Relaxed structures from a DFT study of the etch step *Co + *Br → CoBr(g) (the Co is an adatom, and takes Br from the terrace) on Co(0001) with 1.2 Br per nm² on its terrace

They can include metastable forms and reference structures, such as a clean host or a free molecule. Learned potentials proposed many of the starting structures, and made any amorphous part.

A slab (1 Br and 65 Co atoms, net moment 117.5 μB), relaxed in r2SCAN+rVV10 with the first 32 atoms held:
66
Lattice="9.8533 0 0 -4.9267 8.5332 0 0 0 20" pbc="T T F"
Co 0 1.422 6
Co 2.463 1.422 6
Co 4.927 1.422 6
Co 7.39 1.422 6
Co -1.232 3.555 6
Co 1.232 3.555 6
Co 3.695 3.555 6
Co 6.158 3.555 6
Co -2.463 5.689 6
Co 0 5.689 6
Co 2.463 5.689 6
Co 4.927 5.689 6
Co -3.695 7.822 6
Co -1.232 7.822 6
Co 1.232 7.822 6
Co 3.695 7.822 6
Co 1.232 0.711 8.001
Co 3.695 0.711 8.001
Co 6.158 0.711 8.001
Co 8.622 0.711 8.001
Co 0 2.844 8.001
Co 2.463 2.844 8.001
Co 4.927 2.844 8.001
Co 7.39 2.844 8.001
Co -1.232 4.978 8.001
Co 1.232 4.978 8.001
Co 3.695 4.978 8.001
Co 6.158 4.978 8.001
Co -2.463 7.111 8.001
Co 0 7.111 8.001
Co 2.463 7.111 8.001
Co 4.927 7.111 8.001
Co 2.463 1.416 10.044
Co 7.388 1.423 10.049
Co 4.931 5.693 10.044
Co 0 1.426 10.057
Co 4.919 1.422 10.055
Co -1.232 3.566 10.065
Co 1.222 3.576 10.068
Co 3.693 3.557 10.07
Co 6.155 3.563 10.054
Co -2.458 5.686 10.08
Co -0.003 5.691 10.123
Co 2.441 5.687 10.069
Co -3.694 7.821 10.056
Co -1.226 7.82 10.081
Co 1.222 7.818 10.065
Co 3.692 7.82 10.057
Co 1.23 0.709 11.98
Co 3.694 0.739 12.003
Co 6.164 0.714 11.97
Co 8.614 0.715 11.978
Co -0.009 2.82 11.972
Co 2.427 2.812 11.989
Co 4.959 2.827 12.011
Co 7.391 2.838 11.97
Co 3.705 5.025 11.99
Co 6.134 4.966 12.002
Co -2.483 7.123 11.978
Co 2.48 7.131 11.972
Co 4.928 7.114 11.981
Co 1.298 4.94 12.118
Co -1.271 4.954 12.053
Co 0.001 7.157 12.054
Co 3.662 3.572 13.712
Br -0.065 5.726 14.071

A slab (1 Br and 65 Co atoms, net moment 117.4 μB), relaxed in r2SCAN+rVV10 with the first 32 atoms held:
66
Lattice="9.8533 0 0 -4.9267 8.5332 0 0 0 20" pbc="T T F"
Co 0 1.422 6
Co 2.463 1.422 6
Co 4.927 1.422 6
Co 7.39 1.422 6
Co -1.232 3.555 6
Co 1.232 3.555 6
Co 3.695 3.555 6
Co 6.158 3.555 6
Co -2.463 5.689 6
Co 0 5.689 6
Co 2.463 5.689 6
Co 4.927 5.689 6
Co -3.695 7.822 6
Co -1.232 7.822 6
Co 1.232 7.822 6
Co 3.695 7.822 6
Co 1.232 0.711 8.001
Co 3.695 0.711 8.001
Co 6.158 0.711 8.001
Co 8.622 0.711 8.001
Co 0 2.844 8.001
Co 2.463 2.844 8.001
Co 4.927 2.844 8.001
Co 7.39 2.844 8.001
Co -1.232 4.978 8.001
Co 1.232 4.978 8.001
Co 3.695 4.978 8.001
Co 6.158 4.978 8.001
Co -2.463 7.111 8.001
Co 0 7.111 8.001
Co 2.463 7.111 8.001
Co 4.927 7.111 8.001
Co 1.228 3.563 10.04
Co 6.154 3.564 10.039
Co -0.008 1.421 10.065
Co 2.462 1.418 10.054
Co 4.921 1.418 10.054
Co 7.392 1.421 10.065
Co -1.235 3.562 10.053
Co 3.691 3.56 10.077
Co -2.466 5.691 10.067
Co -0.004 5.691 10.066
Co 2.458 5.699 10.071
Co 4.924 5.698 10.071
Co -3.708 7.819 10.067
Co -1.235 7.831 10.063
Co 1.239 7.819 10.066
Co 3.692 7.821 10.109
Co 1.241 0.716 11.968
Co 3.691 0.737 12.022
Co 6.144 0.717 11.966
Co 8.619 0.759 12.044
Co 2.405 2.831 12.001
Co 4.979 2.83 11.999
Co -0.009 2.852 11.967
Co 7.394 2.852 11.965
Co -1.234 4.983 11.985
Co 1.24 4.967 11.998
Co 3.692 4.992 12.012
Co 6.144 4.967 11.998
Co -2.46 7.115 11.977
Co -0.009 7.116 11.976
Co 2.424 7.1 12.057
Co 4.962 7.099 12.056
Co 3.696 3.47 13.725
Br 3.695 7.865 14.06

A slab (1 Br and 65 Co atoms, net moment 117.5 μB), relaxed in r2SCAN+rVV10 with the first 32 atoms held:
66
Lattice="9.8533 0 0 -4.9267 8.5332 0 0 0 20" pbc="T T F"
Co 0 1.422 6
Co 2.463 1.422 6
Co 4.927 1.422 6
Co 7.39 1.422 6
Co -1.232 3.555 6
Co 1.232 3.555 6
Co 3.695 3.555 6
Co 6.158 3.555 6
Co -2.463 5.689 6
Co 0 5.689 6
Co 2.463 5.689 6
Co 4.927 5.689 6
Co -3.695 7.822 6
Co -1.232 7.822 6
Co 1.232 7.822 6
Co 3.695 7.822 6
Co 1.232 0.711 8.001
Co 3.695 0.711 8.001
Co 6.158 0.711 8.001
Co 8.622 0.711 8.001
Co 0 2.844 8.001
Co 2.463 2.844 8.001
Co 4.927 2.844 8.001
Co 7.39 2.844 8.001
Co -1.232 4.978 8.001
Co 1.232 4.978 8.001
Co 3.695 4.978 8.001
Co 6.158 4.978 8.001
Co -2.463 7.111 8.001
Co 0 7.111 8.001
Co 2.463 7.111 8.001
Co 4.927 7.111 8.001
Co 2.459 1.425 10.045
Co -0.008 5.695 10.04
Co 4.926 5.695 10.039
Co -0.015 1.424 10.072
Co 4.934 1.425 10.072
Co 7.387 1.419 10.091
Co -1.23 3.555 10.062
Co 1.229 3.554 10.057
Co 3.69 3.553 10.056
Co 6.149 3.555 10.062
Co -2.467 5.691 10.06
Co 2.459 5.704 10.065
Co -3.7 7.829 10.052
Co -1.232 7.829 10.052
Co 1.238 7.82 10.107
Co 3.682 7.821 10.107
Co 1.227 0.716 11.975
Co 3.692 0.717 11.973
Co 6.138 0.718 12.05
Co 2.46 2.815 12.012
Co 0.008 2.853 12.009
Co 4.912 2.854 12.008
Co 7.387 2.88 11.976
Co -1.238 4.978 11.981
Co 1.187 5.004 11.986
Co 3.735 5.004 11.983
Co 6.159 4.979 11.98
Co -2.466 7.115 11.974
Co -0.037 7.101 11.977
Co 4.958 7.101 11.977
Co 8.636 0.717 12.052
Co 2.462 7.087 12.128
Co 2.464 4.322 13.735
Br 7.386 0.099 14.098

A slab (1 Br and 65 Co atoms, net moment 117.5 μB), relaxed in r2SCAN+rVV10 with the first 32 atoms held:
66
Lattice="9.8533 0 0 -4.9267 8.5332 0 0 0 22.5" pbc="T T F"
Co 0 1.422 6
Co 2.463 1.422 6
Co 4.927 1.422 6
Co 7.39 1.422 6
Co -1.232 3.555 6
Co 1.232 3.555 6
Co 3.695 3.555 6
Co 6.158 3.555 6
Co -2.463 5.689 6
Co 0 5.689 6
Co 2.463 5.689 6
Co 4.927 5.689 6
Co -3.695 7.822 6
Co -1.232 7.822 6
Co 1.232 7.822 6
Co 3.695 7.822 6
Co 1.232 0.711 8.001
Co 3.695 0.711 8.001
Co 6.158 0.711 8.001
Co 8.622 0.711 8.001
Co 0 2.844 8.001
Co 2.463 2.844 8.001
Co 4.927 2.844 8.001
Co 7.39 2.844 8.001
Co -1.232 4.978 8.001
Co 1.232 4.978 8.001
Co 3.695 4.978 8.001
Co 6.158 4.978 8.001
Co -2.463 7.111 8.001
Co 0 7.111 8.001
Co 2.463 7.111 8.001
Co 4.927 7.111 8.001
Co 2.461 1.416 10.043
Co 7.387 1.424 10.049
Co 4.931 5.693 10.043
Co -0.001 1.427 10.057
Co 4.918 1.423 10.055
Co -1.234 3.566 10.064
Co 1.22 3.577 10.068
Co 3.692 3.557 10.07
Co 6.153 3.563 10.055
Co -2.459 5.686 10.08
Co -0.004 5.691 10.123
Co 2.439 5.688 10.068
Co -3.695 7.822 10.056
Co -1.227 7.82 10.08
Co 1.221 7.818 10.064
Co 3.691 7.82 10.057
Co 1.229 0.709 11.98
Co 3.693 0.739 12.002
Co 6.163 0.714 11.97
Co 8.613 0.716 11.978
Co -0.01 2.82 11.972
Co 2.426 2.811 11.988
Co 4.956 2.828 12.014
Co 7.39 2.839 11.969
Co 3.705 5.026 11.988
Co 6.133 4.966 12.002
Co -2.484 7.123 11.977
Co 2.479 7.131 11.972
Co 4.927 7.114 11.98
Co 1.298 4.939 12.121
Co -1.272 4.954 12.053
Co 0 7.157 12.053
Co 3.652 3.581 13.712
Br -0.067 5.727 14.072

A slab (64 Co atoms, net moment 114.6 μB), relaxed in r2SCAN+rVV10 with the first 32 atoms held:
64
Lattice="9.8533 0 0 -4.9267 8.5332 0 0 0 22.5" pbc="T T F"
Co 0 1.422 6
Co 2.463 1.422 6
Co 4.927 1.422 6
Co 7.39 1.422 6
Co -1.232 3.555 6
Co 1.232 3.555 6
Co 3.695 3.555 6
Co 6.158 3.555 6
Co -2.463 5.689 6
Co 0 5.689 6
Co 2.463 5.689 6
Co 4.927 5.689 6
Co -3.695 7.822 6
Co -1.232 7.822 6
Co 1.232 7.822 6
Co 3.695 7.822 6
Co 1.232 0.711 8.001
Co 3.695 0.711 8.001
Co 6.158 0.711 8.001
Co 8.622 0.711 8.001
Co 0 2.844 8.001
Co 2.463 2.844 8.001
Co 4.927 2.844 8.001
Co 7.39 2.844 8.001
Co -1.232 4.978 8.001
Co 1.232 4.978 8.001
Co 3.695 4.978 8.001
Co 6.158 4.978 8.001
Co -2.463 7.111 8.001
Co 0 7.111 8.001
Co 2.463 7.111 8.001
Co 4.927 7.111 8.001
Co -0.006 1.425 10.064
Co 2.458 1.425 10.063
Co 4.921 1.426 10.063
Co 7.385 1.425 10.063
Co -1.237 3.559 10.063
Co 1.226 3.559 10.063
Co 3.689 3.559 10.064
Co 6.152 3.559 10.063
Co -2.469 5.692 10.063
Co -0.006 5.692 10.063
Co 2.458 5.692 10.062
Co 4.921 5.692 10.063
Co -3.7 7.825 10.062
Co -1.237 7.825 10.063
Co 1.226 7.825 10.063
Co 3.689 7.826 10.064
Co 1.227 0.714 11.988
Co 3.69 0.714 11.988
Co 6.154 0.714 11.988
Co 8.616 0.714 11.989
Co -0.004 2.847 11.989
Co 2.458 2.847 11.988
Co 4.922 2.847 11.989
Co 7.385 2.847 11.987
Co -1.236 4.98 11.988
Co 1.227 4.981 11.987
Co 3.691 4.981 11.988
Co 6.153 4.98 11.988
Co -2.467 7.114 11.988
Co -0.005 7.113 11.988
Co 2.459 7.113 11.988
Co 4.922 7.113 11.988

A molecule (1 Br and 1 Co atoms, net moment 2 μB), relaxed in r2SCAN+rVV10:
2
pbc="F F F"
Co -0.268 -1.043 -0.183
Br 0.268 1.043 0.183

A slab (1 Br and 65 Co atoms, net moment 117.3 μB), relaxed in r2SCAN+rVV10 with the first 32 atoms held:
66
Lattice="9.8533 0 0 -4.9267 8.5332 0 0 0 22.5" pbc="T T F"
Co 0 1.422 6
Co 2.463 1.422 6
Co 4.927 1.422 6
Co 7.39 1.422 6
Co -1.232 3.555 6
Co 1.232 3.555 6
Co 3.695 3.555 6
Co 6.158 3.555 6
Co -2.463 5.689 6
Co 0 5.689 6
Co 2.463 5.689 6
Co 4.927 5.689 6
Co -3.695 7.822 6
Co -1.232 7.822 6
Co 1.232 7.822 6
Co 3.695 7.822 6
Co 1.232 0.711 8.001
Co 3.695 0.711 8.001
Co 6.158 0.711 8.001
Co 8.622 0.711 8.001
Co 0 2.844 8.001
Co 2.463 2.844 8.001
Co 4.927 2.844 8.001
Co 7.39 2.844 8.001
Co -1.232 4.978 8.001
Co 1.232 4.978 8.001
Co 3.695 4.978 8.001
Co 6.158 4.978 8.001
Co -2.463 7.111 8.001
Co 0 7.111 8.001
Co 2.463 7.111 8.001
Co 4.927 7.111 8.001
Co -2.49 5.704 10.018
Co 2.483 5.705 10.018
Co -0.004 1.446 10.118
Co 2.469 1.42 10.06
Co 4.924 1.419 10.059
Co 7.378 1.42 10.06
Co -1.213 3.535 10.067
Co 1.207 3.535 10.066
Co 3.688 3.561 10.058
Co 6.159 3.56 10.058
Co -0.004 5.705 10.051
Co 4.923 5.702 10.063
Co -3.698 7.838 10.063
Co -1.227 7.814 10.083
Co 1.22 7.814 10.084
Co 3.691 7.838 10.064
Co -1.318 4.991 11.913
Co 1.312 4.989 11.913
Co 1.24 0.716 11.993
Co 3.698 0.7 11.988
Co 6.15 0.7 11.989
Co 8.608 0.715 11.996
Co 2.474 2.841 11.979
Co 4.924 2.837 11.979
Co 7.374 2.841 11.98
Co 3.709 4.979 11.98
Co 6.139 4.978 11.98
Co -2.457 7.112 11.996
Co 2.45 7.112 11.998
Co 4.924 7.124 11.984
Co -0.002 7.072 12.11
Co -0.003 2.894 12.236
Co -0.002 5.078 13.713
Br -0.02 2.971 14.784

A slab (1 Br and 65 Co atoms, net moment 117.2 μB), relaxed in r2SCAN+rVV10 with the first 32 atoms held:
66
Lattice="9.8533 0 0 -4.9267 8.5332 0 0 0 22.5" pbc="T T F"
Co 0 1.422 6
Co 2.463 1.422 6
Co 4.927 1.422 6
Co 7.39 1.422 6
Co -1.232 3.555 6
Co 1.232 3.555 6
Co 3.695 3.555 6
Co 6.158 3.555 6
Co -2.463 5.689 6
Co 0 5.689 6
Co 2.463 5.689 6
Co 4.927 5.689 6
Co -3.695 7.822 6
Co -1.232 7.822 6
Co 1.232 7.822 6
Co 3.695 7.822 6
Co 1.232 0.711 8.001
Co 3.695 0.711 8.001
Co 6.158 0.711 8.001
Co 8.622 0.711 8.001
Co 0 2.844 8.001
Co 2.463 2.844 8.001
Co 4.927 2.844 8.001
Co 7.39 2.844 8.001
Co -1.232 4.978 8.001
Co 1.232 4.978 8.001
Co 3.695 4.978 8.001
Co 6.158 4.978 8.001
Co -2.463 7.111 8.001
Co 0 7.111 8.001
Co 2.463 7.111 8.001
Co 4.927 7.111 8.001
Co -0.003 1.425 10.073
Co 2.46 1.424 10.06
Co 4.924 1.421 10.062
Co 7.388 1.423 10.06
Co -1.231 3.549 10.055
Co 1.224 3.55 10.056
Co 3.689 3.559 10.062
Co 6.158 3.559 10.062
Co -2.472 5.698 10.054
Co -0.004 5.691 10.083
Co 2.465 5.697 10.055
Co 4.923 5.692 10.06
Co -3.698 7.824 10.072
Co -1.242 7.824 10.057
Co 1.236 7.824 10.057
Co 3.692 7.824 10.072
Co 1.228 0.712 11.987
Co 3.691 0.719 11.984
Co 6.158 0.72 11.984
Co 8.621 0.713 11.988
Co 2.466 2.84 11.984
Co 4.924 2.845 11.981
Co 7.382 2.839 11.984
Co -0.003 2.873 12.012
Co -1.271 4.959 12.002
Co 1.265 4.961 12.003
Co 3.701 4.977 11.984
Co 6.147 4.977 11.983
Co -2.444 7.099 12.009
Co -0.002 7.149 12.008
Co 2.44 7.101 12.008
Co 4.925 7.114 11.987
Co -0.008 5.671 13.768
Br -0.012 5.62 15.996

A slab (1 Br and 65 Co atoms, net moment 117.4 μB), relaxed in r2SCAN+rVV10 with the first 32 atoms held:
66
Lattice="9.8533 0 0 -4.9267 8.5332 0 0 0 22.5" pbc="T T F"
Co 0 1.422 6
Co 2.463 1.422 6
Co 4.927 1.422 6
Co 7.39 1.422 6
Co -1.232 3.555 6
Co 1.232 3.555 6
Co 3.695 3.555 6
Co 6.158 3.555 6
Co -2.463 5.689 6
Co 0 5.689 6
Co 2.463 5.689 6
Co 4.927 5.689 6
Co -3.695 7.822 6
Co -1.232 7.822 6
Co 1.232 7.822 6
Co 3.695 7.822 6
Co 1.232 0.711 8.001
Co 3.695 0.711 8.001
Co 6.158 0.711 8.001
Co 8.622 0.711 8.001
Co 0 2.844 8.001
Co 2.463 2.844 8.001
Co 4.927 2.844 8.001
Co 7.39 2.844 8.001
Co -1.232 4.978 8.001
Co 1.232 4.978 8.001
Co 3.695 4.978 8.001
Co 6.158 4.978 8.001
Co -2.463 7.111 8.001
Co 0 7.111 8.001
Co 2.463 7.111 8.001
Co 4.927 7.111 8.001
Co 2.448 1.404 10.04
Co 4.914 1.423 10.049
Co 0 1.421 10.061
Co 7.385 1.429 10.057
Co -1.241 3.558 10.059
Co 1.224 3.562 10.071
Co 3.694 3.574 10.054
Co 6.155 3.559 10.055
Co -2.472 5.696 10.056
Co -0.006 5.687 10.057
Co 2.47 5.689 10.11
Co 4.91 5.689 10.082
Co -3.708 7.827 10.071
Co -1.239 7.822 10.055
Co 1.233 7.815 10.069
Co 3.677 7.822 10.073
Co 2.508 2.794 11.95
Co 3.698 0.712 11.984
Co 6.153 0.713 11.97
Co 8.616 0.714 11.981
Co 1.219 0.754 12.042
Co -0.046 2.839 12.025
Co 4.932 2.839 11.97
Co 7.376 2.844 11.983
Co -1.242 4.976 11.988
Co 1.172 5.005 12.031
Co 6.155 4.979 11.976
Co -2.477 7.117 11.984
Co -0.029 7.133 11.968
Co 4.937 7.13 11.985
Co 3.706 4.959 12.09
Co 2.451 7.14 12.065
Co 1.346 3.435 13.739
Br 2.486 5.651 14.27
